Relaxed surfaces of Fe3Co (P4/mmm)

Miller indices refer to the conventional cell with roughly a = 4.0 Å, c = 2.8 Å. A slab's termination, or an adsorbate's site, needn't be the most stable one. Unless it was free, the lattice is the bulk crystal's, which may come from another functional.

A (100) slab (2 Co and 6 Fe atoms, net moment 19.6 μB), relaxed in RPBE with the first 4 atoms held:
8
Lattice="2.8693 0 0 0 4.0748 0 0 0 20.2523" pbc="T T F"
Fe 0 0 5.827
Fe 1.435 2.037 5.869
Fe 1.435 0 7.857
Co 0 2.037 7.857
Fe 0 0 9.905
Fe 1.435 2.037 9.911
Co 0 2.037 11.848
Fe 1.435 0 11.937

A (100) slab with N added as an adsorbate (4 Co, 12 Fe and 1 N atoms, net moment 37.5 μB), relaxed in RPBE with the first 8 atoms held:
17
Lattice="2.8693 4.0748 0 -2.8693 4.0748 0 0 0 20.2523" pbc="T T F"
Fe -1.435 4.075 5.825
Fe 1.435 4.075 5.825
Co 0 2.037 5.918
Co 0 6.112 5.918
Fe 0 0 7.857
Fe -1.435 2.037 7.857
Fe 1.435 2.037 7.857
Fe 0 4.075 7.857
Co 0 2.037 9.941
Fe -1.434 4.075 9.855
Fe 1.435 4.075 9.882
Co 0.001 6.112 9.941
Fe -2.656 4.075 11.921
Fe -0.212 4.075 11.921
Fe 1.435 2.169 11.969
Fe 1.435 5.98 11.969
N 1.435 4.074 12.623

A (100) slab with N added as an adsorbate (4 Co, 12 Fe and 1 N atoms, net moment 37.7 μB), relaxed in RPBE with the first 8 atoms held:
17
Lattice="2.8693 4.0748 0 -2.8693 4.0748 0 0 0 20.2523" pbc="T T F"
Fe -1.435 4.075 5.825
Fe 1.435 4.075 5.825
Co 0 2.037 5.918
Co 0 6.112 5.918
Fe 0 0 7.857
Fe -1.435 2.037 7.857
Fe 1.435 2.037 7.857
Fe 0 4.075 7.857
Co 0 2.029 9.884
Fe -1.434 4.066 9.937
Fe 1.434 4.066 9.937
Co 0 6.104 9.862
Fe -1.252 6.096 11.898
Fe 1.252 6.096 11.898
Fe 0 0.116 11.993
Fe 0 3.929 11.994
N 0 2.027 12.687
